Crystal record: Fr2Li2Hg2TeSe3 (C2)

This crystal was built from FrLiHgSe2 (I-4m2; itself a constructed crystal) by replacing 25% of the Se by Te in an ordered pattern.

We optimised the atoms and lattice with plane-wave r2SCAN in our DFT code, keeping the symmetry. We then ran the hybrid HSE06 (our DFT code) and vdW-DF-cx (VASP) on the result. For comparison we relaxed it with PBEsol (our DFT code).

Computing times, on virtual CPUs of a shared AMD EPYC server
Method | k-points | One run
r2SCAN (our DFT code) | 4×4×4 | 1.9 min on 1 CPU
PBEsol (our DFT code) | 4×4×4 | 62 s on 1 CPU
vdW-DF-cx (VASP) | 4×4×4 | not given
r2SCAN+D3(BJ) (our DFT code) | 4×4×4 | 69 s on 1 CPU
HSE06 (our DFT code) | 2×2×2 | 82 s on 1 CPU
One run is the wall time to compute the 10-atom cell from scratch, at fixed geometry with those k-points, plus any analysis of its bands, orbitals and charges, which differs between methods.

Spin-orbit coupling is left out of the properties listed below, though the crystal holds Hg and Te.

The crystal is monoclinic (C2). Its primitive cell in fractional coordinates:
a, b, c = 6.374, 6.37, 8.3 Å; α, β, γ = 112.57°, 89.9°, 90.26°
Li 0.7406 0.9856 0.4902
Li 0.2594 0.5046 0.4902
Te 0 0.3577 0.7155
Se 0.5 0.8467 0.6934
Se 0.5 0.1475 0.2951
Se 0 0.6479 0.2959
Hg 0.7483 0.5001 0.4967
Hg 0.2517 0.9965 0.4967
Fr 0 0.0074 0.0147
Fr 0.5 0.5059 0.0117

Property | r2SCAN | HSE06 | PBEsol | vdW-DF-cx
Band gap (eV) | 1.13 | 1.54 | 0.70 | 0.69
Formation energy (eV/atom) | −0.994 | n/a | −0.855 | n/a
Volume per atom (Å³) | 31.12 | n/a | 29.51 | n/a
Bulk modulus (GPa) | n/a | n/a | 24 | n/a
Harmonic-mean electron mass (m_e) | 0.151 | n/a | 0.102 | 0.110
Harmonic-mean hole mass (m_e) | 0.48 | n/a | 0.34 | 0.39

In r2SCAN the gap is direct in this ordered cell; the valence edge is mainly Se p and Te p.

At 0 K, r2SCAN finds no imaginary vibration at the zone centre. Its r2SCAN energy of mixing from FrLiHgSe2 and FrLiHgTe2 in the I-4m2 structure is +7 meV/atom.